Relaxed point defects in Mg4Se3S (R3m)

Each is one defect in a periodic cell, named by the atoms that it adds and removes. Nearby atoms may have rearranged, and its site needn't be the most stable one. Unless it was free, the lattice is the bulk crystal's, which may come from another functional.

Rh in place of one Mg atom (Mg27RhS7Se21, atomic moments summing to 2.4 μB), relaxed in HSE06:
56
Lattice="-10.3502 -3.5854 0 -8.2802 7.1708 0 -2.07 -1.1951 -13.5403" pbc="T T T"
Mg -14.49 -1.194 -13.519
Mg -10.349 -1.193 -13.525
Mg -6.208 -1.191 -13.512
Mg -2.073 -1.192 -13.517
Mg -16.557 2.395 -13.518
Mg -12.419 2.396 -13.513
Mg -8.284 2.397 -13.515
S -10.349 -3.582 -12.795
S -16.559 0.005 -12.794
S -12.419 0.004 -12.795
S -8.28 0.005 -12.792
S -4.139 0.003 -12.78
S -14.487 3.591 -12.781
S -10.352 3.593 -12.779
Mg -10.35 -3.581 -10.351
Mg -16.56 0.005 -10.351
Mg -12.419 0.005 -10.352
Mg -8.28 0.004 -10.349
Mg -4.139 -0.002 -10.333
Mg -14.484 3.594 -10.333
Mg -10.357 3.596 -10.331
Se -12.418 -2.384 -9.457
Se -8.279 -2.385 -9.454
Se -14.488 1.201 -9.456
Se -10.349 1.202 -9.457
Se -6.208 1.202 -9.455
Se -8.277 4.787 -9.454
Se -12.42 4.787 -9.405
Mg -12.431 -2.403 -6.894
Mg -8.273 -2.398 -6.89
Mg -14.495 1.211 -6.892
Mg -10.352 1.196 -6.895
Mg -6.19 1.184 -6.893
Rh -12.425 4.767 -6.882
Mg -8.302 4.764 -6.89
Se -14.484 -1.184 -6.002
Se -10.355 -1.202 -6.01
Se -6.175 -1.217 -6.014
Se -16.576 2.383 -6.003
Se -12.418 2.417 -6.013
Se -8.271 2.374 -6.006
Se -10.391 5.951 -6.014
Mg -10.354 -1.206 -3.442
Mg -6.199 -1.209 -3.441
Mg -16.567 2.383 -3.434
Mg -12.42 2.391 -3.439
Mg -8.281 2.378 -3.437
Mg -4.141 2.387 -3.433
Mg -10.365 5.961 -3.44
Se -8.275 -0.014 -2.554
Se -10.361 -3.595 -2.548
Se -12.418 -0.001 -2.548
Se -4.141 -0.003 -2.541
Se -14.491 3.578 -2.546
Se -10.349 3.577 -2.543
Se -6.214 3.58 -2.544

Rh in place of one Mg atom (Mg27RhS7Se21, charge -1, atomic moments summing to 1.7 μB), relaxed in HSE06:
56
Lattice="-10.3502 -3.5854 0 -8.2802 7.1708 0 -2.07 -1.1951 -13.5403" pbc="T T T"
Mg -14.483 -1.174 -13.532
Mg -10.356 -1.194 -13.5
Mg -6.199 -1.201 -13.501
Mg -16.581 2.38 -13.508
Mg -12.416 2.404 -13.506
Mg -8.256 2.371 -13.538
Mg -10.356 5.973 -13.518
S -10.36 -3.584 -12.764
S -16.556 -0.006 -12.768
S -12.419 0.015 -12.767
S -8.275 -0.008 -12.769
S -4.134 0.034 -12.819
S -14.515 3.571 -12.803
S -10.311 3.57 -12.827
Mg -4.125 0.014 -10.368
Mg -10.324 3.582 -10.375
Mg -10.353 -3.584 -10.312
Mg -16.549 -0.006 -10.312
Mg -12.414 0.017 -10.316
Mg -8.272 -0.006 -10.316
Mg -14.479 3.594 -10.347
Se -12.388 4.791 -9.661
Se -12.417 -2.375 -9.44
Se -8.272 -2.394 -9.43
Se -14.486 1.208 -9.434
Se -10.336 1.206 -9.438
Se -6.196 1.189 -9.436
Se -8.268 4.779 -9.441
Rh -12.458 4.77 -7.102
Mg -12.432 -2.46 -6.854
Mg -8.358 4.787 -6.854
Mg -8.232 -2.367 -6.837
Mg -6.191 1.118 -6.848
Mg -14.455 1.24 -6.845
Mg -10.412 1.239 -6.848
Se -14.489 -1.187 -6.017
Se -10.36 -1.191 -6.02
Se -6.157 -1.237 -5.954
Se -16.586 2.38 -6.01
Se -8.271 2.373 -6.012
Se -12.433 2.468 -5.977
Se -10.438 5.928 -6.001
Mg -10.355 -1.198 -3.458
Mg -16.571 2.388 -3.452
Mg -12.429 2.412 -3.46
Mg -8.291 2.379 -3.45
Mg -4.127 2.376 -3.459
Mg -10.371 5.962 -3.477
Mg -6.208 -1.205 -3.437
Se -6.202 3.572 -2.561
Se -10.363 -3.588 -2.544
Se -12.419 0.012 -2.549
Se -8.288 -0.005 -2.52
Se -4.14 0 -2.52
Se -14.508 3.576 -2.52
Se -10.348 3.583 -2.526

Rh in place of one Mg atom (Mg27RhS7Se21, charge -2, atomic moments summing to 0.9 μB), relaxed in HSE06:
56
Lattice="-10.3502 -3.5854 0 -8.2802 7.1708 0 -2.07 -1.1951 -13.5403" pbc="T T T"
Mg -6.199 -1.185 -13.476
Mg -16.577 2.39 -13.482
Mg -12.398 2.391 -13.481
Mg -8.282 2.383 -13.535
S -10.376 -3.584 -12.782
S -16.559 -0.015 -12.79
S -12.393 -0.012 -12.796
S -8.295 -0.002 -12.779
S -4.136 0.034 -12.773
S -14.493 3.579 -12.783
S -10.324 3.595 -12.788
Mg -12.424 0.024 -10.353
Mg -10.384 -3.579 -10.334
Mg -4.147 -0.084 -10.309
Mg -16.584 -0.013 -10.349
Mg -8.3 -0.003 -10.329
Mg -14.413 3.646 -10.314
Mg -10.432 3.65 -10.333
Se -12.446 -2.353 -9.467
Se -8.294 -2.404 -9.473
Se -14.522 1.207 -9.491
Se -10.354 1.228 -9.465
Se -6.219 1.193 -9.458
Se -8.293 4.781 -9.454
Se -12.416 4.786 -9.367
Mg -8.251 -2.385 -6.875
Mg -12.426 -2.256 -6.887
Mg -6.226 1.095 -6.866
Mg -14.608 1.181 -6.906
Mg -10.406 1.276 -6.873
Mg -8.395 4.81 -6.863
Se -6.123 -1.29 -6.143
Se -14.561 -1.198 -5.992
Se -10.31 -1.13 -6.018
Se -12.548 2.234 -6.005
Se -16.635 2.392 -5.994
Se -8.282 2.403 -6.006
Se -10.297 6.183 -6.001
Rh -12.194 4.646 -5.664
Mg -5.856 -1.408 -3.66
Mg -12.404 2.657 -3.542
Mg -10.581 5.832 -3.538
Mg -10.325 -1.192 -3.43
Mg -8.23 2.264 -3.429
Mg -16.656 2.414 -3.416
Mg -4.061 2.457 -3.421
Se -10.484 -3.608 -2.562
Se -8.117 -0.146 -2.621
Se -12.36 0.129 -2.573
Se -6.202 3.582 -2.555
Se -4.14 0.085 -2.465
Se -14.558 3.534 -2.468
Se -10.236 3.52 -2.466
Mg -8.261 -0.021 -0.073
Mg -12.405 0.011 -0.028
Mg -0.029 0.003 -0.018

Rh in place of one Mg atom (Mg27RhS7Se21, charge -3), relaxed in HSE06:
56
Lattice="-10.3502 -3.5854 0 -8.2802 7.1708 0 -2.07 -1.1951 -13.5403" pbc="T T T"
Mg -6.192 -1.181 -13.482
Mg -16.589 2.388 -13.475
Mg -12.389 2.389 -13.438
S -10.397 -3.586 -12.783
S -16.55 -0.022 -12.787
S -12.391 -0.023 -12.773
S -8.298 -0.005 -12.777
S -4.125 0.04 -12.778
S -14.5 3.579 -12.769
S -10.31 3.603 -12.762
Mg -16.564 -0.006 -10.351
Mg -10.399 -3.585 -10.337
Mg -4.139 -0.074 -10.313
Mg -12.41 0.023 -10.332
Mg -8.286 -0.008 -10.329
Mg -14.42 3.641 -10.305
Mg -10.412 3.652 -10.304
Se -12.445 -2.352 -9.453
Se -8.306 -2.413 -9.48
Se -14.507 1.206 -9.473
Se -10.33 1.222 -9.453
Se -6.211 1.204 -9.465
Se -12.419 4.791 -9.385
Se -8.268 4.781 -9.445
Mg -8.273 -2.383 -6.865
Mg -12.443 -2.318 -6.85
Mg -14.51 1.204 -6.863
Mg -6.247 1.158 -6.855
Mg -10.353 1.239 -6.842
Mg -8.363 4.846 -6.833
Se -6.214 -1.204 -6.186
Se -12.448 2.275 -6.064
Se -10.359 6.096 -6.116
Se -14.549 -1.189 -5.976
Se -10.336 -1.169 -6.001
Se -16.577 2.386 -5.986
Se -8.279 2.444 -5.976
Rh -12.345 4.687 -5.583
Mg -5.741 -1.49 -3.73
Mg -10.761 5.68 -3.669
Mg -12.376 2.851 -3.623
Mg -10.34 -1.204 -3.408
Mg -8.232 2.24 -3.401
Mg -16.68 2.424 -3.404
Mg -4.037 2.465 -3.402
Se -10.554 -3.643 -2.61
Se -8.105 -0.179 -2.63
Se -12.353 0.191 -2.603
Se -6.199 3.579 -2.553
Se -4.134 0.104 -2.447
Se -14.589 3.511 -2.434
Se -10.195 3.499 -2.389
Mg -12.398 0.015 -0.068
Mg -8.266 -0.024 -0.093
Mg -0.038 -0.008 -0.072
Mg -6.209 3.578 0.001

Sc in place of one Mg atom (Mg27S7ScSe21, charge -1), loosely relaxed in r2SCAN+rVV10:
56
Lattice="-10.3502 -3.5854 0 -8.2802 7.1708 0 -2.07 -1.1951 -13.5403" pbc="T T T"
Mg -12.384 -4.729 -13.535
Mg -10.387 -1.174 -13.538
Mg -14.477 -1.128 -13.525
Mg -8.312 2.437 -13.536
Mg -6.207 -1.127 -13.097
S -8.404 0.095 -12.893
S -4.017 0.11 -12.892
S -14.477 3.468 -12.914
S -10.319 -3.56 -12.788
S -16.579 0.009 -12.784
S -12.42 0.026 -12.788
S -10.357 3.639 -12.793
Mg -7.881 -0.194 -10.507
Mg -4.532 -0.174 -10.506
Sc -14.474 4.054 -10.492
Mg -10.541 -3.556 -10.338
Mg -12.411 0.006 -10.326
Mg -16.507 0.142 -10.326
Mg -10.247 3.436 -10.347
Se -12.653 -2.415 -9.515
Se -10.191 1.031 -9.538
Se -14.436 1.395 -9.506
Se -8.297 4.815 -9.452
Se -6.206 1.399 -9.36
Se -8.458 -2.447 -9.34
Se -12.218 4.73 -9.342
Mg -12.469 -2.402 -6.965
Mg -10.322 1.166 -6.99
Mg -14.483 1.182 -6.944
Mg -8.307 4.79 -6.89
Mg -8.294 -2.389 -6.802
Mg -6.202 1.245 -6.844
Mg -12.398 4.771 -6.801
Se -10.396 -1.203 -6.016
Se -6.2 -1.172 -5.963
Se -16.551 2.363 -6.014
Se -12.393 2.352 -6.023
Se -8.311 2.399 -5.992
Se -14.473 -1.179 -5.938
Se -10.349 6.008 -5.938
Mg -10.38 -1.192 -3.454
Mg -16.553 2.383 -3.466
Mg -12.415 2.39 -3.463
Mg -6.167 -1.15 -3.371
Mg -4.135 2.347 -3.362
Mg -8.288 2.394 -3.436
Mg -10.391 6.027 -3.359
Se -10.323 -3.581 -2.565
Se -8.306 -0.003 -2.572
Se -14.491 3.59 -2.578
Se -10.35 3.598 -2.568
Se -6.215 3.599 -2.564
Se -12.424 0.028 -2.55
Se -4.142 0.009 -2.353
Mg -14.518 3.554 -0.011
Mg -10.29 3.562 -0.01

Sc in place of one Mg atom (Mg27S7ScSe21, charge -3), relaxed in r2SCAN+rVV10:
56
Lattice="-10.3502 -3.5854 0 -8.2802 7.1708 0 -2.07 -1.1951 -13.5403" pbc="T T T"
Mg -14.383 -1.355 -13.487
Mg -6.312 -1.19 -13.485
Mg -10.266 -0.887 -13.512
Mg -12.753 2.368 -13.516
Sc -20.366 2.165 -13.254
S -4.129 -0.144 -12.917
S -10.302 -3.201 -12.839
S -12.447 0.02 -12.786
S -8.217 0.252 -12.818
S -10.655 3.322 -12.836
S -14.77 3.581 -12.813
S -16.303 -0.132 -12.689
Mg -10.762 -3.876 -10.512
Mg -3.694 -0.302 -10.512
Mg -10.282 4.075 -10.5
Mg -8.249 0.025 -10.377
Mg -14.693 3.597 -10.374
Mg -16.376 -0.202 -10.283
Mg -12.314 0.15 -10.336
Se -8.506 -2.405 -9.506
Se -5.999 0.96 -9.507
Se -10.244 1.418 -9.54
Se -12.422 -2.216 -9.388
Se -14.445 1.226 -9.399
Se -12.574 4.645 -9.38
Se -8.002 4.655 -9.297
Mg -8.299 -2.434 -6.965
Mg -10.328 1.217 -7.018
Mg -6.183 1.161 -6.983
Mg -12.413 -2.351 -6.885
Mg -14.539 1.238 -6.852
Mg -12.445 4.764 -6.88
Mg -8.173 4.783 -6.799
Se -14.505 -1.187 -5.995
Se -10.328 -1.156 -6.015
Se -6.237 -1.204 -6.001
Se -12.391 2.359 -6.01
Se -8.254 2.352 -6.012
Se -10.337 5.977 -6.024
Se -16.537 2.444 -5.793
Mg -12.406 2.364 -3.462
Mg -8.279 2.38 -3.455
Mg -10.344 -1.2 -3.448
Mg -6.229 -1.191 -3.438
Mg -4.134 2.37 -3.432
Mg -10.367 5.97 -3.439
Mg -16.554 2.404 -3.057
Se -12.41 -0.012 -2.554
Se -8.291 0.02 -2.558
Se -4.158 -0.013 -2.557
Se -6.205 3.504 -2.581
Se -14.39 3.619 -2.566
Se -10.361 3.57 -2.579
Se -10.429 -3.548 -2.519
Mg -15.002 3.317 -0.02
Mg -6.202 4.139 -0.022

Sc in place of one Mg atom (Mg27S7ScSe21, charge -2, atomic moments summing to 0.4 μB), relaxed in r2SCAN+rVV10:
56
Lattice="-10.3502 -3.5854 0 -8.2802 7.1708 0 -2.07 -1.1951 -13.5403" pbc="T T T"
Mg -12.41 -4.726 -13.537
Mg -14.48 -1.137 -13.51
Mg -16.517 2.424 -13.243
Mg -6.227 -1.124 -13.126
S -14.312 3.525 -13.075
S -8.44 0.102 -12.924
S -4.042 0.102 -12.892
S -10.387 -3.525 -12.812
S -16.57 -0.031 -12.796
S -12.428 0.034 -12.785
S -10.307 3.65 -12.779
Sc -14.71 3.89 -10.641
Mg -7.856 -0.231 -10.537
Mg -4.592 -0.244 -10.516
Mg -10.426 -3.585 -10.357
Mg -16.508 0.238 -10.356
Mg -12.396 -0.055 -10.312
Mg -10.319 3.453 -10.317
Se -12.621 -2.491 -9.549
Se -10.201 1.034 -9.537
Se -14.392 1.328 -9.463
Se -6.204 1.426 -9.404
Se -12.376 4.647 -9.387
Se -8.336 4.79 -9.419
Se -8.5 -2.378 -9.23
Mg -12.45 -2.41 -7.012
Mg -10.34 1.175 -6.992
Mg -14.461 1.195 -6.922
Mg -6.188 1.229 -6.897
Mg -12.408 4.762 -6.858
Mg -8.284 4.802 -6.873
Mg -8.29 -2.365 -6.74
Se -14.463 -1.189 -5.971
Se -10.418 -1.188 -5.999
Se -16.529 2.375 -5.964
Se -12.391 2.374 -5.971
Se -8.292 2.39 -6.027
Se -10.355 6.002 -5.965
Se -6.176 -1.166 -5.93
Mg -8.257 2.39 -3.479
Mg -10.396 -1.173 -3.446
Mg -16.515 2.424 -3.406
Mg -12.441 2.439 -3.397
Mg -4.128 2.371 -3.396
Mg -10.394 6.031 -3.383
Mg -6.159 -1.175 -3.331
Se -10.338 -3.569 -2.574
Se -8.307 0.004 -2.592
Se -10.303 3.597 -2.61
Se -6.206 3.61 -2.581
Se -12.429 0.049 -2.541
Se -4.135 0.043 -2.388
Se -14.49 3.609 -2.425
Mg -8.348 0.026 -0.013
Mg -10.191 3.556 -0.046
Mg -6.22 3.633 -0.004

Sc in place of one Mg atom (Mg27S7ScSe21, atomic moments summing to 0.5 μB), relaxed in r2SCAN+rVV10:
56
Lattice="-10.3502 -3.5854 0 -8.2802 7.1708 0 -2.07 -1.1951 -13.5403" pbc="T T T"
Mg -6.272 -1.22 -13.535
Mg -14.512 -1.146 -13.529
Mg -10.345 -1.139 -13.526
Mg -12.452 2.343 -13.528
Mg -16.499 2.383 -13.526
Mg -8.23 2.351 -13.532
Sc -10.354 5.97 -13.203
S -10.247 -3.53 -12.805
S -16.566 0.014 -12.77
S -12.432 -0.016 -12.765
S -8.284 -0.001 -12.772
S -4.248 0.053 -12.808
S -10.344 3.462 -12.8
S -14.468 3.587 -12.768
Mg -10.47 -3.652 -10.356
Mg -4.016 -0.069 -10.359
Mg -16.53 -0.054 -10.313
Mg -8.279 0.002 -10.315
Mg -12.393 0.056 -10.308
Mg -14.548 3.595 -10.31
Mg -10.347 3.717 -10.347
Se -8.365 -2.404 -9.469
Se -6.147 1.131 -9.475
Se -10.321 1.276 -9.466
Se -12.417 -2.323 -9.402
Se -14.494 1.204 -9.432
Se -12.469 4.754 -9.4
Se -8.222 4.751 -9.402
Mg -8.299 -2.394 -6.908
Mg -14.501 1.201 -6.867
Mg -10.343 1.201 -6.905
Mg -6.198 1.179 -6.915
Mg -12.417 -2.376 -6.849
Mg -12.422 4.781 -6.846
Mg -8.268 4.775 -6.848
Se -14.501 -1.192 -5.989
Se -10.343 -1.182 -5.974
Se -6.226 -1.201 -6
Se -16.562 2.408 -5.959
Se -12.412 2.381 -5.996
Se -8.264 2.375 -6.001
Se -10.34 5.982 -5.968
Mg -10.348 -1.203 -3.413
Mg -6.216 -1.199 -3.443
Mg -16.57 2.408 -3.398
Mg -12.415 2.384 -3.446
Mg -8.277 2.383 -3.443
Mg -4.147 2.392 -3.434
Mg -10.335 5.982 -3.402
Se -4.147 -0.001 -2.551
Se -12.423 0.001 -2.544
Se -8.277 0.003 -2.54
Se -14.475 3.586 -2.542
Se -10.347 3.579 -2.545
Se -6.212 3.59 -2.545
Se -10.35 -3.575 -2.433

Sc in place of one Mg atom (Mg27S7ScSe21, charge +1), loosely relaxed in r2SCAN+rVV10:
56
Lattice="-10.3502 -3.5854 0 -8.2802 7.1708 0 -2.07 -1.1951 -13.5403" pbc="T T T"
S -10.354 -3.579 -12.8
S -16.558 -0.006 -12.796
S -12.422 -0.002 -12.8
S -8.285 0.001 -12.795
S -4.139 -0.002 -12.796
S -14.493 3.581 -12.805
S -10.347 3.59 -12.796
Mg -10.397 -3.602 -10.375
Mg -16.602 -0.025 -10.368
Mg -12.374 -0.029 -10.375
Mg -4.142 0.042 -10.37
Mg -8.275 0.052 -10.368
Mg -10.302 3.559 -10.37
Sc -14.495 3.58 -10.346
Se -12.427 -2.39 -9.445
Se -8.302 -2.375 -9.442
Se -14.483 1.161 -9.441
Se -10.348 1.191 -9.444
Se -6.205 1.196 -9.437
Se -12.397 4.784 -9.44
Se -8.277 4.792 -9.45
Mg -12.42 -2.393 -6.874
Mg -10.338 1.191 -6.87
Mg -6.216 1.203 -6.865
Mg -8.284 4.772 -6.877
Mg -8.283 -2.393 -6.818
Mg -14.487 1.182 -6.818
Mg -12.416 4.778 -6.818
Se -14.487 -1.207 -5.997
Se -10.353 -1.196 -6.004
Se -6.209 -1.19 -6.002
Se -16.562 2.383 -6.004
Se -12.411 2.383 -6
Se -8.281 2.393 -5.995
Se -10.343 5.978 -6.004
Mg -10.35 -1.197 -3.435
Mg -6.217 -1.191 -3.431
Mg -16.561 2.385 -3.431
Mg -12.419 2.38 -3.429
Mg -8.281 2.393 -3.43
Mg -4.142 2.386 -3.429
Mg -10.344 5.979 -3.437
Se -10.346 -3.585 -2.554
Se -12.42 -0.006 -2.551
Se -8.283 0.004 -2.554
Se -4.139 -0.007 -2.553
Se -14.487 3.588 -2.557
Se -10.355 3.591 -2.554
Se -6.208 3.585 -2.549
Mg -12.419 -0.004 0.001
Mg -8.283 0.002 -0.003
Mg -0.002 0.001 -0.002
Mg -4.144 0.057 -0.014
Mg -14.547 3.552 -0.016
Mg -10.3 3.558 -0.015
Mg -6.211 3.585 0.001

Sc in place of one Mg atom (Mg27S7ScSe21, charge +1), relaxed in HSE06:
56
Lattice="-10.3502 -3.5854 0 -8.2802 7.1708 0 -2.07 -1.1951 -13.5403" pbc="T T T"
Mg -6.261 -1.215 -13.539
Sc -2.075 -1.194 -13.509
Mg -14.49 -1.14 -13.538
Mg -16.518 2.367 -13.537
Mg -12.468 2.37 -13.537
S -10.356 -3.586 -12.791
S -16.56 0.002 -12.785
S -12.422 0.007 -12.781
S -8.286 0.004 -12.784
S -4.138 0.002 -12.792
S -14.493 3.593 -12.784
S -10.347 3.589 -12.792
Mg -10.345 -3.582 -10.291
Mg -16.552 0.002 -10.334
Mg -12.431 0.01 -10.331
Mg -8.284 0.002 -10.335
Mg -4.148 0.004 -10.291
Mg -14.494 3.581 -10.333
Mg -10.349 3.576 -10.292
Se -12.42 -2.385 -9.461
Se -8.276 -2.384 -9.458
Se -10.352 1.19 -9.454
Se -6.216 1.2 -9.46
Se -12.419 4.781 -9.46
Se -8.277 4.78 -9.459
Se -14.493 1.201 -9.445
Mg -12.426 -2.387 -6.886
Mg -8.274 -2.388 -6.888
Mg -14.493 1.2 -6.879
Mg -10.354 1.191 -6.883
Mg -6.21 1.194 -6.889
Mg -12.415 4.778 -6.884
Mg -8.281 4.773 -6.884
Se -14.492 -1.192 -6.007
Se -10.349 -1.203 -6.003
Se -6.203 -1.195 -6.01
Se -16.569 2.396 -5.999
Se -12.419 2.392 -6.002
Se -8.28 2.385 -6.008
Se -10.343 5.981 -6.002
Mg -6.203 -1.194 -3.454
Mg -10.35 -1.147 -3.458
Mg -16.515 2.365 -3.455
Mg -8.28 2.381 -3.453
Mg -4.145 2.393 -3.452
Mg -10.395 5.947 -3.456
Mg -12.419 2.388 -3.447
Se -10.35 -3.587 -2.539
Se -12.424 -0.002 -2.545
Se -8.272 -0.007 -2.545
Se -4.139 0.009 -2.545
Se -14.485 3.592 -2.544
Se -10.344 3.579 -2.543
Se -6.216 3.582 -2.546
Mg -8.285 0.058 0.001
Mg -6.164 3.562 0

Sc in place of one Mg atom (Mg27S7ScSe21, atomic moments summing to 0.5 μB), relaxed in HSE06:
56
Lattice="-10.3502 -3.5854 0 -8.2802 7.1708 0 -2.07 -1.1951 -13.5403" pbc="T T T"
Mg -14.517 -1.155 -13.523
Mg -6.265 -1.217 -13.53
Mg -10.345 -1.147 -13.521
Mg -12.441 2.345 -13.522
Mg -16.507 2.392 -13.522
Mg -8.236 2.355 -13.525
Sc -10.354 5.969 -13.222
S -10.263 -3.537 -12.798
S -16.568 0.021 -12.773
S -12.435 -0.019 -12.769
S -8.283 -0.001 -12.773
S -4.233 0.043 -12.801
S -10.342 3.48 -12.791
S -14.463 3.585 -12.771
Mg -10.447 -3.638 -10.351
Mg -4.04 -0.053 -10.354
Mg -16.536 -0.045 -10.318
Mg -12.397 0.045 -10.314
Mg -8.279 0 -10.318
Mg -14.539 3.594 -10.315
Mg -10.347 3.689 -10.34
Se -8.347 -2.401 -9.462
Se -6.16 1.144 -9.47
Se -10.328 1.257 -9.461
Se -12.417 -2.336 -9.411
Se -14.493 1.203 -9.44
Se -12.458 4.761 -9.415
Se -8.233 4.759 -9.413
Mg -12.416 -2.379 -6.853
Mg -8.296 -2.394 -6.902
Mg -14.5 1.2 -6.873
Mg -10.342 1.199 -6.902
Mg -6.201 1.182 -6.911
Mg -12.422 4.782 -6.856
Mg -8.27 4.777 -6.854
Se -14.499 -1.192 -5.99
Se -10.344 -1.182 -5.977
Se -6.223 -1.199 -5.998
Se -16.56 2.404 -5.965
Se -12.414 2.384 -5.999
Se -8.266 2.38 -5.998
Se -10.343 5.98 -5.973
Mg -10.349 -1.211 -3.413
Mg -6.217 -1.198 -3.439
Mg -16.576 2.41 -3.4
Mg -12.415 2.385 -3.444
Mg -8.276 2.386 -3.439
Mg -4.145 2.39 -3.432
Mg -10.329 5.986 -3.404
Se -12.421 0.001 -2.539
Se -8.281 0.003 -2.536
Se -4.144 -0.004 -2.546
Se -14.478 3.585 -2.539
Se -10.347 3.583 -2.541
Se -6.209 3.592 -2.541
Se -10.35 -3.576 -2.437

Sc in place of one Mg atom (Mg27S7ScSe21, charge -1), relaxed in HSE06:
56
Lattice="-10.3502 -3.5854 0 -8.2802 7.1708 0 -2.07 -1.1951 -13.5403" pbc="T T T"
Mg -14.517 -1.159 -13.509
Mg -6.274 -1.217 -13.525
Mg -10.339 -1.141 -13.503
Mg -12.443 2.342 -13.517
Mg -8.237 2.349 -13.518
Mg -16.503 2.39 -13.51
Sc -10.354 5.971 -13.098
S -10.248 -3.529 -12.868
S -4.249 0.044 -12.868
S -10.344 3.465 -12.867
S -16.568 0.016 -12.759
S -12.435 -0.018 -12.755
S -8.281 0 -12.757
S -14.465 3.585 -12.757
Mg -10.769 -3.818 -10.438
Mg -3.727 -0.244 -10.434
Mg -10.339 4.057 -10.428
Mg -16.487 -0.152 -10.289
Mg -8.276 0.008 -10.278
Mg -12.326 0.141 -10.285
Mg -14.656 3.615 -10.285
Se -8.524 -2.431 -9.528
Se -6.034 1.013 -9.531
Se -14.492 1.206 -9.453
Se -10.274 1.436 -9.529
Se -12.424 -2.202 -9.322
Se -12.574 4.689 -9.32
Se -8.108 4.697 -9.321
Mg -8.32 -2.395 -6.981
Mg -10.328 1.216 -6.984
Mg -6.189 1.163 -6.986
Mg -14.504 1.197 -6.894
Mg -12.411 -2.348 -6.809
Mg -12.451 4.769 -6.808
Mg -8.244 4.761 -6.809
Se -14.527 -1.191 -5.973
Se -10.322 -1.152 -5.969
Se -6.261 -1.197 -5.99
Se -8.25 2.348 -5.991
Se -12.402 2.353 -5.993
Se -10.343 5.981 -5.966
Se -16.543 2.428 -5.947
Mg -10.342 -1.226 -3.407
Mg -6.234 -1.201 -3.438
Mg -16.587 2.431 -3.386
Mg -12.412 2.371 -3.449
Mg -8.273 2.384 -3.439
Mg -4.151 2.389 -3.422
Mg -10.312 5.996 -3.395
Se -4.15 -0.015 -2.555
Se -12.417 -0.006 -2.535
Se -8.288 0.009 -2.526
Se -14.468 3.578 -2.537
Se -10.352 3.582 -2.548
Se -6.208 3.603 -2.543
Se -10.351 -3.573 -2.395

Sc in place of one Mg atom (Mg27S7ScSe21, charge -3), relaxed in HSE06:
56
Lattice="-10.3502 -3.5854 0 -8.2802 7.1708 0 -2.07 -1.1951 -13.5403" pbc="T T T"
Mg -14.384 -1.358 -13.478
Mg -6.311 -1.194 -13.471
Mg -10.26 -0.89 -13.501
Mg -12.747 2.372 -13.508
Sc -10.017 5.751 -13.246
S -10.321 -3.208 -12.851
S -4.119 -0.15 -12.934
S -12.446 0.018 -12.789
S -8.213 0.257 -12.814
S -10.654 3.342 -12.847
S -14.769 3.574 -12.818
S -16.297 -0.129 -12.682
Mg -10.766 -3.883 -10.524
Mg -3.682 -0.307 -10.53
Mg -10.278 4.087 -10.514
Mg -8.251 0.022 -10.373
Mg -14.694 3.602 -10.379
Mg -16.379 -0.205 -10.276
Mg -12.307 0.148 -10.338
Se -8.513 -2.411 -9.51
Se -5.997 0.954 -9.515
Se -10.245 1.427 -9.546
Se -12.418 -2.222 -9.39
Se -14.44 1.229 -9.409
Se -12.567 4.647 -9.385
Se -8.008 4.657 -9.296
Mg -8.297 -2.44 -6.974
Mg -10.324 1.211 -7.028
Mg -6.184 1.163 -6.995
Mg -12.409 -2.352 -6.884
Mg -14.544 1.236 -6.861
Mg -12.45 4.764 -6.883
Mg -8.165 4.783 -6.798
Se -14.506 -1.187 -5.994
Se -10.319 -1.157 -6.013
Se -6.243 -1.198 -6
Se -8.257 2.348 -6.014
Se -12.391 2.354 -6.018
Se -10.337 5.971 -6.024
Se -16.531 2.446 -5.788
Mg -12.406 2.366 -3.465
Mg -8.283 2.382 -3.457
Mg -10.348 -1.209 -3.443
Mg -6.231 -1.185 -3.435
Mg -4.132 2.365 -3.429
Mg -10.36 5.976 -3.437
Mg -16.564 2.409 -3.049
Se -8.299 0.02 -2.55
Se -6.204 3.506 -2.576
Se -14.394 3.621 -2.562
Se -10.363 3.576 -2.572
Se -10.433 -3.546 -2.483
Se -12.409 -0.012 -2.547
Se -4.155 -0.017 -2.545
Mg -15.02 3.311 -0.016
Mg -6.201 4.159 -0.016

Sc in place of one Mg atom (Mg27S7ScSe21, charge -2, atomic moments summing to 0.4 μB), relaxed in HSE06:
56
Lattice="-10.3502 -3.5854 0 -8.2802 7.1708 0 -2.07 -1.1951 -13.5403" pbc="T T T"
Mg -14.356 -1.33 -13.491
Mg -10.508 -1.284 -13.488
Mg -6.409 -1.259 -13.493
Mg -16.42 2.261 -13.495
Mg -8.268 2.349 -13.474
Mg -12.37 2.418 -13.476
Sc -12.397 -4.494 -13.177
S -10.312 3.601 -12.909
S -10.059 -3.596 -12.82
S -16.493 -0.101 -12.781
S -8.417 -0.022 -12.773
S -4.425 -0.043 -12.822
S -12.439 0.072 -12.72
S -14.453 3.551 -12.749
Mg -10.799 -3.79 -10.451
Mg -3.693 -0.221 -10.461
Mg -10.329 4.143 -10.503
Mg -16.477 -0.165 -10.318
Mg -8.299 0.02 -10.306
Mg -12.32 0.197 -10.272
Mg -14.667 3.63 -10.289
Se -8.525 -2.406 -9.495
Se -6.051 1.013 -9.511
Se -10.262 1.483 -9.516
Se -14.509 1.222 -9.435
Se -12.428 -2.136 -9.282
Se -12.568 4.7 -9.338
Se -8.094 4.708 -9.342
Mg -8.327 -2.38 -6.96
Mg -10.327 1.21 -6.984
Mg -6.201 1.168 -6.98
Mg -14.505 1.194 -6.885
Mg -12.406 -2.321 -6.783
Mg -12.446 4.77 -6.835
Mg -8.248 4.763 -6.835
Se -6.251 -1.2 -5.981
Se -12.4 2.357 -5.988
Se -8.257 2.359 -5.976
Se -10.346 5.986 -5.97
Se -14.542 -1.191 -5.943
Se -10.317 -1.139 -5.918
Se -16.546 2.426 -5.943
Mg -6.232 -1.22 -3.427
Mg -16.575 2.404 -3.379
Mg -12.402 2.355 -3.439
Mg -8.27 2.383 -3.418
Mg -4.157 2.368 -3.387
Mg -10.32 5.975 -3.39
Mg -10.337 -1.224 -3.325
Se -12.43 -0.014 -2.533
Se -8.265 0.009 -2.524
Se -4.157 -0.04 -2.541
Se -14.457 3.555 -2.539
Se -10.35 3.573 -2.533
Se -6.207 3.587 -2.52
Se -10.347 -3.602 -2.441
